Relaxed structures: YFe4Sn6

Films of YFe4Sn6 with (001) faces were cut to different thicknesses. Each has the bulk's composition, and bare surfaces. Indices refer to the conventional cell of the ordered crystal (I-42m). The in-plane lattice was held at the bulk's, and all atoms relaxed.

YFe4Sn6 (I-42m), spin-polarized, relaxed in PBEsol:
{"group": "I-42m", "cell": {"a": 6.586, "c": 9.375}, "sites": [["Fe", "8i", 0.1614, 0.1614, 0.4248], ["Sn", "4c", 0, 0.5, 0], ["Sn", "8i", 0.182, 0.182, 0.7097], ["Y", "2a", 0, 0, 0]]}

The (001) surface of YFe4Sn6 (I-42m), 4.7 Å film, spin-polarized, relaxed in r2SCAN:
11
Lattice="6.8874 0 0 0 6.8874 0 0 0 16.9321" pbc="T T F"
Sn 5.221 1.667 6.58
Sn 1.667 5.221 6.58
Fe 0.835 0.835 7.591
Fe 6.053 6.053 7.591
Sn 3.444 0 8.466
Sn 0 3.444 8.466
Y 3.444 3.444 8.466
Fe 6.053 0.835 9.341
Fe 0.835 6.053 9.341
Sn 1.667 1.667 10.352
Sn 5.221 5.221 10.352

The (001) surface of YFe4Sn6 (I-42m), 4.7 Å film, spin-polarized, relaxed in PBEsol:
11
Lattice="6.5862 0 0 0 6.5862 0 0 0 16.9321" pbc="T T F"
Sn 5.047 1.54 6.501
Sn 1.54 5.047 6.501
Fe 0.836 0.836 7.612
Fe 5.75 5.75 7.612
Sn 3.293 0 8.466
Sn 0 3.293 8.466
Y 3.293 3.293 8.466
Fe 5.75 0.836 9.32
Fe 0.836 5.75 9.32
Sn 1.54 1.54 10.431
Sn 5.047 5.047 10.431

The (001) surface of YFe4Sn6 (I-42m), 9.4 Å film, spin-polarized, relaxed in r2SCAN:
22
Lattice="6.8874 0 0 0 6.8874 0 0 0 21.6194" pbc="T T F"
Sn 5.798 1.089 6.167
Sn 1.089 5.798 6.167
Sn 3.444 0 7.917
Fe 1.138 1.138 7.863
Sn 0 3.444 7.917
Fe 5.749 5.749 7.863
Y 3.444 3.444 8.71
Fe 6.018 0.869 9.116
Fe 0.869 6.018 9.116
Sn 1.463 1.463 10.463
Sn 5.424 5.424 10.463
Sn 4.907 1.98 11.156
Sn 1.98 4.907 11.156
Fe 2.575 2.575 12.503
Fe 4.313 4.313 12.503
Y 0 0 12.91
Sn 3.444 0 13.702
Sn 0 3.444 13.702
Fe 4.582 2.306 13.756
Fe 2.306 4.582 13.756
Sn 2.355 2.355 15.453
Sn 4.533 4.533 15.453

The (001) surface of YFe4Sn6 (I-42m), 9.4 Å film, spin-polarized, relaxed in PBEsol:
22
Lattice="6.5862 0 0 0 6.5862 0 0 0 21.6194" pbc="T T F"
Sn 5.496 1.09 6.174
Sn 1.09 5.496 6.174
Fe 0.977 0.977 7.93
Fe 5.609 5.609 7.93
Sn 3.293 0 8.028
Sn 0 3.293 8.028
Y 3.293 3.293 8.389
Fe 5.553 1.034 9.082
Fe 1.034 5.553 9.082
Sn 1.24 1.24 10.487
Sn 5.346 5.346 10.487
Sn 4.533 2.053 11.132
Sn 2.053 4.533 11.132
Fe 2.26 2.26 12.538
Fe 4.327 4.327 12.538
Y 0 0 13.231
Sn 3.293 0 13.592
Sn 0 3.293 13.592
Fe 4.27 2.316 13.689
Fe 2.316 4.27 13.689
Sn 2.203 2.203 15.445
Sn 4.383 4.383 15.445

The (001) surface of YFe4Sn6 (I-42m), 14.1 Å film, spin-polarized, relaxed in r2SCAN:
33
Lattice="6.8874 0 0 0 6.8874 0 0 0 26.3066" pbc="T T F"
Sn 5.775 1.113 6.145
Sn 1.113 5.775 6.145
Fe 1.109 1.109 7.844
Fe 5.778 5.778 7.844
Sn 3.444 0 7.85
Sn 0 3.444 7.85
Y 3.444 3.444 8.422
Fe 5.993 0.894 9.109
Fe 0.894 5.993 9.109
Sn 1.447 1.447 10.421
Sn 5.441 5.441 10.421
Sn 4.769 2.118 11.067
Sn 2.118 4.769 11.067
Fe 2.408 2.408 12.568
Fe 4.479 4.479 12.568
Y 0 0 13.153
Sn 3.444 0 13.153
Sn 0 3.444 13.153
Fe 4.479 2.408 13.739
Fe 2.408 4.479 13.739
Sn 2.118 2.118 15.239
Sn 4.769 4.769 15.239
Sn 5.441 1.447 15.886
Sn 1.447 5.441 15.886
Fe 0.894 0.894 17.197
Fe 5.993 5.993 17.197
Y 3.444 3.444 17.885
Sn 3.444 0 18.456
Fe 5.778 1.109 18.463
Sn 0 3.444 18.456
Fe 1.109 5.778 18.463
Sn 1.113 1.113 20.162
Sn 5.775 5.775 20.162

The (001) surface of YFe4Sn6 (I-42m), 14.1 Å film, spin-polarized, relaxed in PBEsol (doubtful):
33
Lattice="6.5862 0 0 0 6.5862 0 0 0 26.3066" pbc="T T F"
Sn 5.498 1.089 6.158
Sn 1.089 5.498 6.158
Fe 0.979 0.979 7.922
Fe 5.607 5.607 7.922
Sn 3.293 0 7.995
Sn 0 3.293 7.995
Y 3.293 3.293 8.25
Fe 5.542 1.044 9.093
Fe 1.044 5.542 9.093
Sn 1.252 1.252 10.446
Sn 5.334 5.334 10.446
Sn 4.461 2.125 11.101
Sn 2.125 4.461 11.101
Fe 2.239 2.239 12.511
Fe 4.347 4.347 12.511
Y 0 0 13.153
Sn 3.293 0 13.153
Sn 0 3.293 13.153
Fe 4.347 2.239 13.796
Fe 2.239 4.347 13.796
Sn 2.125 2.125 15.206
Sn 4.461 4.461 15.206
Sn 5.334 1.252 15.86
Sn 1.252 5.334 15.86
Fe 1.044 1.044 17.213
Fe 5.542 5.542 17.213
Y 3.293 3.293 18.057
Sn 3.293 0 18.311
Sn 0 3.293 18.311
Fe 5.607 0.979 18.385
Fe 0.979 5.607 18.385
Sn 1.089 1.089 20.149
Sn 5.498 5.498 20.149
